Relaxed crystal structures

NaLiMnTe2 (P3m1), relaxed in r2SCAN+rVV10:
{"group": "P3m1", "cell": {"a": 4.523, "c": 7.513}, "sites": [["Na", "1a", 0, 0, 0], ["Li", "1b", "1/3", "2/3", 0.3365], ["Mn", "1c", "2/3", "1/3", 0.5923], ["Te", "1b", "1/3", "2/3", 0.7204], ["Te", "1c", "2/3", "1/3", 0.2347]]}

MnAl2Sb2Te (P3m1), relaxed in r2SCAN+rVV10:
{"group": "P3m1", "cell": {"a": 4.364, "c": 10.822}, "sites": [["Mn", "1a", 0, 0, 0], ["Sb", "1a", 0, 0, 0.25], ["Al", "1b", "1/3", "2/3", 0.3309], ["Sb", "1b", "1/3", "2/3", 0.5798], ["Al", "1c", "2/3", "1/3", 0.6584], ["Te", "1c", "2/3", "1/3", 0.9045]]}

MnAl2Sb2Te (P3m1), relaxed in r2SCAN+rVV10:
{"group": "P3m1", "cell": {"a": 4.369, "c": 21.584}, "sites": [["Mn", "1a", 0, 0, 0], ["Sb", "1a", 0, 0, 0.1252], ["Al", "1b", "1/3", "2/3", 0.1657], ["Sb", "1b", "1/3", "2/3", 0.2903], ["Al", "1c", "2/3", "1/3", 0.3302], ["Sb", "1c", "2/3", "1/3", 0.4549], ["Al", "1a", 0, 0, 0.4948], ["Sb", "1a", 0, 0, 0.6196], ["Al", "1b", "1/3", "2/3", 0.659], ["Te", "1b", "1/3", "2/3", 0.7823], ["Mn", "1c", "2/3", "1/3", 0.8291], ["Te", "1c", "2/3", "1/3", 0.952]]}

MnGe3Te4 (R3m), relaxed in r2SCAN+rVV10:
{"group": "R3m", "cell": {"a": 8.319, "c": 10.483}, "sites": [["Mn", "3a", 0, 0, 0.005], ["Ge", "9b", 0.5004, 0.4996, 0.0283], ["Te", "3a", 0, 0, 0.5006], ["Te", "9b", 0.4996, 0.5004, 0.5008]]}

MnZnAl3Sb3Te2 (R3m), relaxed in r2SCAN+rVV10:
{"group": "R3m", "cell": {"a": 4.354, "c": 53.61}, "sites": [["Zn", "3a", 0, 0, 0], ["Sb", "3a", 0, 0, 0.0485], ["Al", "3a", 0, 0, 0.3979], ["Sb", "3a", 0, 0, 0.4481], ["Al", "3a", 0, 0, 0.7976], ["Sb", "3a", 0, 0, 0.8479], ["Al", "3a", 0, 0, 0.1972], ["Te", "3a", 0, 0, 0.2468], ["Mn", "3a", 0, 0, 0.5994], ["Te", "3a", 0, 0, 0.649]]}

MnZnAl2Sb2Te2 (R3m), relaxed in r2SCAN+rVV10:
{"group": "R3m", "cell": {"a": 4.353, "c": 42.951}, "sites": [["Zn", "3a", 0, 0, 0], ["Sb", "3a", 0, 0, 0.0607], ["Al", "3a", 0, 0, 0.7473], ["Sb", "3a", 0, 0, 0.8102], ["Al", "3a", 0, 0, 0.4967], ["Te", "3a", 0, 0, 0.5588], ["Mn", "3a", 0, 0, 0.2494], ["Te", "3a", 0, 0, 0.3116]]}

Mn2ZnAl6Sb6Te3 (P31m), relaxed in r2SCAN+rVV10:
{"group": "P31m", "cell": {"a": 7.551, "c": 10.729}, "sites": [["Zn", "1a", 0, 0, 0.0043], ["Mn", "2b", "1/3", "2/3", -0.0046], ["Sb", "1a", 0, 0, 0.2468], ["Sb", "2b", "1/3", "2/3", 0.2469], ["Al", "3c", 0.3345, 0, 0.3282], ["Sb", "3c", 0.3338, 0, 0.579], ["Al", "3c", 0.6678, 0, 0.6588], ["Te", "3c", 0.6741, 0, 0.9066]]}

Mn2ZnAl6Sb6Te3 (R3), relaxed in r2SCAN+rVV10:
{"group": "R3", "cell": {"a": 7.55, "c": 32.192}, "sites": [["Zn", "3a", 0, 0, 0.0014], ["Mn", "3a", 0, 0, 0.3317], ["Mn", "3a", 0, 0, 0.6654], ["Sb", "3a", 0, 0, 0.0821], ["Sb", "3a", 0, 0, 0.4156], ["Sb", "3a", 0, 0, 0.7493], ["Al", "9b", 0.3337, -0.0005, 0.1095], ["Sb", "9b", 0.3317, -0.001, 0.193], ["Al", "9b", 0.6685, 0.0004, 0.8863], ["Te", "9b", 0.6744, 0.0004, 0.9689]]}

Mn2ZnAl6Sb6Te3 (R3), relaxed in r2SCANh:
{"group": "R3", "cell": {"a": 7.573, "c": 32.34}, "sites": [["Zn", "3a", 0, 0, 0.0012], ["Mn", "3a", 0, 0, 0.3319], ["Mn", "3a", 0, 0, 0.6656], ["Sb", "3a", 0, 0, 0.0819], ["Sb", "3a", 0, 0, 0.4161], ["Sb", "3a", 0, 0, 0.7499], ["Al", "9b", 0.3333, -0.0005, 0.1095], ["Sb", "9b", 0.3315, -0.0011, 0.1928], ["Al", "9b", 0.6687, 0.0005, 0.8858], ["Te", "9b", 0.6755, 0.0004, 0.968]]}
